Relaxed structures: Pa-3 CuS2(100) on P-4m2 AlInAs2(001) [zincblende (100)]

1 cell of CuS2(100) on 2 of AlInAs2(001), with [001] along [110]; the film is strained by +1.6% and +1.6% in the plane and −1.5% along its normal. The learned potential PET-MAD placed the film on the substrate, for up to three pairs of terminations. DFT then relaxed up to 6 Å on each side of the interface, with the rest of the substrate held and the rest of the film rigid, and the same atoms of each slab alone.

The interface (8 Al, 16 As, 8 Cu, 8 In and 16 S atoms), relaxed in r2SCAN+rVV10:
56
Lattice="4.1398 4.1398 0 -4.1398 4.1398 0 0 0 46.08" pbc="T T F"
In -0.003 0.006 6.67
As 0 2.473 6.87
As 0.002 5.818 6.87
Al -2.069 6.206 8.297
Al 2.068 6.207 8.299
As -2.086 4.137 9.672
As 2.087 4.136 9.671
In 0 0 11.269
In 0 4.14 11.269
As 0 2.07 12.87
As 0 6.21 12.87
Al -2.07 2.07 14.218
Al 2.07 2.07 14.218
As -2.07 4.14 15.566
As 2.07 4.14 15.566
In 0 0 17.167
In 0 4.14 17.167
As 0 2.07 18.768
As 0 6.21 18.768
Al -2.07 2.07 20.116
Al 2.07 2.07 20.116
As -2.07 4.14 21.464
As 2.07 4.14 21.464
In 0 0 23.065
In 0 4.14 23.065
As -0.009 2.085 24.656
As -0.044 6.194 24.659
Al 2.039 6.218 25.982
Al 2.038 2.079 26.055
As 2.425 4.189 27.339
As -2.398 4.096 27.431
In 0.022 4.114 28.146
S 0.358 1.85 29.739
S -0.505 6.728 29.674
Cu -2.692 3.819 30.173
Cu 1.672 3.802 30.443
S -1.375 1.807 30.824
S -0.49 5.042 30.872
S -3.462 3.818 32.528
S 1.534 2.957 32.617
Cu -0.562 1.748 33.11
Cu -0.549 5.889 33.137
S -1.819 3.815 33.707
S 1.529 4.635 33.752
S 0.267 1.74 35.374
S -0.569 6.711 35.37
Cu -2.663 3.824 35.996
Cu 1.519 3.789 35.995
S -1.431 1.735 36.49
S -0.569 5.013 36.485
S 1.57 3.04 38.373
S -3.41 3.877 38.372
Cu -0.598 1.896 38.636
Cu -0.414 5.85 38.634
S -1.66 3.902 39.424
S 1.595 4.79 39.424

The strained slab of Pa-3 CuS2(100) alone (8 Cu and 16 S atoms), relaxed in r2SCAN+rVV10:
24
Lattice="4.1398 4.1398 0 -4.1398 4.1398 0 0 0 23.04" pbc="T T F"
S 0.402 1.819 6.665
S -0.516 6.877 6.665
Cu 1.61 3.79 7.399
Cu -2.686 3.944 7.398
S -1.362 1.815 7.714
S -0.52 5.113 7.714
S 1.481 2.959 9.578
S -3.514 3.815 9.578
Cu -0.601 1.754 10.086
Cu -0.579 5.872 10.085
S -1.83 3.811 10.705
S 1.48 4.644 10.704
S -0.59 6.714 12.346
S 0.245 1.742 12.351
Cu -2.685 3.827 12.972
Cu 1.498 3.792 12.971
S -1.452 1.738 13.466
S -0.591 5.016 13.462
S 1.549 3.042 15.349
S -3.432 3.88 15.348
Cu -0.619 1.898 15.612
Cu -0.435 5.853 15.61
S -1.681 3.905 16.4
S 1.573 4.792 16.401
